Relaxed surfaces of La6Au2N (P21/c)

Miller indices refer to the conventional cell with roughly a = 6.8 Å, b = 7.5 Å, c = 12.5 Å, beta = 122.9°. A slab's termination, or an adsorbate's site, needn't be the most stable one. Unless it was free, the lattice is the bulk crystal's, which may come from another functional.

A (10-2) slab (8 Au, 24 La and 4 N atoms, net moment 4.8 μB), relaxed in r2SCAN:
36
Lattice="7.4716 0 0 0 12.4975 0 0 0 25.5089" pbc="T T F"
La 0.25 1.757 8.067
La 3.486 8.005 8.067
La 4.887 4.705 8.39
La 6.321 10.954 8.39
Au 2.942 2.515 9.113
La 1.415 5.345 9.138
Au 0.794 8.764 9.113
La 2.321 11.594 9.138
N 7.45 0.115 9.79
N 3.757 6.363 9.79
La 5.212 1.232 10.638
La 5.996 7.481 10.638
Au 6.689 3.983 10.778
Au 4.518 10.231 10.778
La 1.245 1.705 11.479
La 2.491 7.954 11.479
La 3.887 4.771 11.965
La 7.321 11.02 11.965
La 0.151 5.244 13.544
La 3.585 11.493 13.544
La 6.227 2.062 14.03
La 4.981 8.311 14.03
Au 2.953 6.033 14.731
Au 0.782 12.282 14.731
La 2.26 2.535 14.871
La 1.476 8.783 14.871
N 0.022 3.652 15.719
N 3.714 9.901 15.719
Au 4.53 1.252 16.396
La 5.151 4.67 16.371
Au 6.678 7.501 16.396
La 6.057 10.919 16.371
La 1.151 5.31 17.119
La 2.585 11.559 17.119
La 7.222 2.01 17.442
La 3.985 8.259 17.442

A (011) slab (8 Au, 24 La and 4 N atoms, net moment 4.8 μB), relaxed in r2SCAN:
36
Lattice="6.8614 0 0 0.0003 12.8428 0 0 0 25.9853" pbc="T T F"
La 2.558 10.017 7.875
Au 0.51 12.3 7.914
La 0.942 2.61 8.452
La 4.626 4.191 8.533
La 0.803 6.205 8.478
La 4.337 0.081 8.719
Au 3.898 7.065 8.967
La 5.687 9.578 9.213
N 6.737 4.378 9.906
N 3.433 10.822 9.889
Au 2.886 1.804 10.745
La 1.247 12.033 10.72
La 2.534 8.647 11.153
La 2.096 4.67 11.312
La 5.876 2.496 11.545
La 5.632 6.129 11.454
Au 6.424 9.052 12.12
La 4.528 11.553 12.168
La 2.333 1.487 13.818
Au 0.437 3.988 13.866
La 0.986 10.544 14.441
La 1.23 6.912 14.531
La 4.765 8.371 14.674
La 4.327 4.394 14.832
Au 3.976 11.237 15.241
La 5.614 1.007 15.265
N 3.428 2.219 16.097
N 0.125 8.663 16.08
La 1.174 3.462 16.772
Au 2.963 5.976 17.019
La 2.524 0.117 17.267
La 6.058 6.835 17.508
La 2.236 8.849 17.452
La 5.92 10.43 17.534
Au 6.352 0.74 18.072
La 4.304 3.024 18.11

A (10-3) slab (12 Au, 36 La and 6 N atoms, net moment 6.4 μB), relaxed in r2SCAN:
54
Lattice="7.4716 0 0 0 17.2458 0 0 0 27.671" pbc="T T F"
La 4.786 4.02 7.866
La 0.166 1.053 8.481
La 1.429 4.682 8.557
N 3.709 5.804 8.88
La 6.042 7.085 8.975
Au 4.659 9.823 8.967
Au 2.938 1.99 9.194
La 7.381 11.02 9.224
La 2.444 7.85 9.453
La 6.199 15.275 9.736
La 2.264 16.051 10.189
La 3.556 12.294 10.308
Au 6.64 3.921 10.364
N 7.432 0.058 10.597
Au 0.762 13.387 10.933
La 5.17 1.33 11.098
La 3.925 5.05 11.33
La 1.258 2.074 11.746
La 5.134 9.343 12.01
Au 4.46 15.526 12.296
La 0.22 6.094 12.43
La 1.492 10.118 12.508
N 3.765 11.455 12.641
La 5.984 12.764 12.897
Au 2.977 7.445 13.002
La 7.335 16.481 13.094
La 2.467 13.502 13.5
La 6.203 3.311 14.171
La 3.599 0.332 14.577
Au 6.713 9.368 14.669
La 2.248 4.048 14.774
N 0.03 5.357 15.03
La 5.228 6.694 15.163
La 3.956 10.719 15.241
Au 0.725 1.286 15.375
La 1.398 7.469 15.661
La 4.994 14.739 15.925
La 0.189 11.762 16.341
La 1.434 15.482 16.573
Au 4.498 3.426 16.738
N 3.696 16.755 17.074
Au 2.904 12.892 17.307
La 7.292 4.519 17.363
La 6 0.761 17.482
La 2.463 1.538 17.934
La 6.18 8.963 18.218
La 3.645 5.792 18.447
Au 6.673 14.823 18.477
Au 0.923 6.989 18.704
La 2.306 9.727 18.696
N 7.444 11.008 18.791
La 5.165 12.13 19.114
La 3.902 15.759 19.19
La 1.05 12.792 19.805

A (11-2) slab (12 Au, 36 La and 6 N atoms, net moment 4.4 μB), relaxed in r2SCAN with the first 21 atoms held:
54
Lattice="10.1442 0 0 -4.6408 11.6039 0 0 0 28.9736" pbc="T T F"
La 2.841 6.096 12.029
La -0.45 1.591 12.055
N 0.431 6.902 12.369
La 5.953 0.61 12.684
La -1.979 7.709 12.709
La 6.216 4.209 13.119
Au -1.094 10.489 13.653
La 3.079 2.466 13.84
La -0.005 5.005 14.123
La 1.243 8.462 14.241
Au 3.44 10.64 14.231
N 5.503 2.201 14.644
La 5.123 7.544 15.047
Au 2.926 5.366 15.057
La -3.774 11.001 15.165
La 7.927 1.936 15.447
Au 7.459 5.517 15.635
La 4.79 0.193 16.169
La 5.053 3.792 16.604
La -1.8 8.297 16.579
N 5.934 9.103 16.919
La 2.49 5.992 8.162
La 6.059 10.205 8.194
La 0.377 2.184 8.674
N 4.299 5.018 8.874
Au 3.627 8.589 9.171
La 7.797 0.192 9.265
La 5.999 6.329 9.506
La 4.438 2.92 9.611
Au -2.101 8.55 9.827
N 0.031 0.069 10.031
Au 7.532 3.082 10.409
La -0.44 5.436 10.504
La 0.841 8.756 10.64
La -2.155 11.498 10.855
Au 1.803 3.357 11.112
La 4.844 9.619 11.651
La 1.448 2.848 17.205
La 3.518 9.901 17.286
La 1.522 6.374 17.639
Au 9.227 1.067 18.183
La -1.63 4.53 18.428
La 5.559 7.323 18.738
La -3.322 10.587 18.805
Au 3.496 1.31 18.939
N 0.871 4.367 19.275
Au -1.553 7.516 19.428
La 6.524 1.402 19.523
La 0.444 9.732 19.551
La 3.27 4.235 20.029
Au 2.719 7.589 20.064
La 0.448 2.273 20.589
La 3.879 10.188 20.9
La 0.366 5.881 21.083

A (11-2) slab (24 Au, 72 La and 12 N atoms, net moment 7 μB), relaxed in r2SCAN:
108
Lattice="12.4975 0 0 -4.9637 18.8377 0 0 0 29.2879" pbc="T T F"
La -0.257 14.253 8.135
La 10.955 0.11 8.208
La 2.344 9.472 8.202
La 8.27 4.962 8.498
La 5.723 8.299 8.698
La -3.067 17.836 8.749
Au 10.255 2.933 9.233
La 4.897 11.579 9.248
Au 1.771 12.325 9.167
La 1.019 2.277 9.253
N -1.67 13.109 9.368
La -1.272 10.901 9.577
La 7.42 1.593 9.781
La 4.85 4.164 9.778
La 8.694 13.723 9.764
N 0.045 0.076 10.012
Au 0.161 8.317 10.012
N 3.915 9.408 10.018
Au 3.782 17.81 9.956
Au 3.832 1.285 10.274
Au 7.674 10.706 10.298
La 0.372 17.298 10.501
La -0.909 5.487 10.631
La 9.093 7.851 10.579
La 2.924 14.907 10.619
La 2.833 7.137 10.845
La 6.536 16.664 10.874
Au 6.312 6.541 11.043
Au -2.484 16.156 11.179
La 10.896 1.388 11.649
La 2.233 10.76 11.635
La -0.37 13.948 11.761
La 8.426 4.506 12.016
La 1.627 0.091 12.128
La 5.484 9.397 12.094
N 1.322 15.842 12.316
N 10.112 6.463 12.429
La 2.109 3.658 12.68
La 5.875 13.042 12.717
La -0.769 8.404 12.908
La 2.941 17.807 12.876
La 5.265 2.008 13.087
La 9.075 11.41 13.084
Au 1.52 6.522 13.61
Au 5.203 15.886 13.588
La 4.934 5.583 13.723
La -3.803 15.013 13.747
La -0.341 16.962 14.047
La 8.458 7.581 14.137
La 2.386 14.499 14.238
Au -0.161 2.277 14.276
La -1.316 5.13 14.293
Au 3.579 11.682 14.347
N 3.767 3.492 14.644
N 7.534 12.911 14.644
Au -1.009 14.139 14.94
La 8.849 1.853 14.995
Au 7.695 4.707 15.012
La 0.184 11.322 15.05
La 2.911 8.86 15.241
La 6.609 18.24 15.151
La 6.373 10.808 15.541
La 2.6 1.401 15.565
Au 6.014 0.462 15.678
Au 9.865 9.935 15.7
La 2.269 4.976 16.201
La 5.993 14.411 16.204
La -0.371 8.014 16.412
La 3.339 17.417 16.38
La 5.425 3.326 16.608
La -3.305 12.779 16.571
N 9.92 0.521 16.859
N 1.248 9.98 16.972
La 5.907 6.893 17.16
La -2.914 16.424 17.194
La 11.605 2.478 17.272
La 2.94 11.874 17.527
La 9.135 5.595 17.639
La 0.337 15.061 17.653
Au 5.054 9.665 18.109
Au 1.222 0.443 18.245
La 8.532 9.157 18.414
La -0.263 18.684 18.443
La 8.443 1.497 18.657
La -0.354 10.914 18.669
La 5.974 17.97 18.709
La 2.198 8.523 18.787
Au 3.702 5.699 19.014
Au 7.394 15.116 18.99
N 7.489 6.907 19.276
Au -1.212 8.012 19.332
N -1.345 16.413 19.27
Au 2.409 17.505 19.276
La 2.683 2.82 19.51
La 0.113 5.391 19.507
La 6.373 12.098 19.524
La 3.842 14.92 19.71
N 4.24 12.712 19.92
La 6.515 4.707 20.035
La -2.327 14.242 20.04
Au 9.776 4.05 20.055
Au 0.799 13.496 20.121
La 5.637 7.985 20.539
La -3.153 17.522 20.59
La 11.761 2.022 20.79
La 9.076 6.873 21.08
La 0.226 16.349 21.086
La 2.827 11.569 21.153
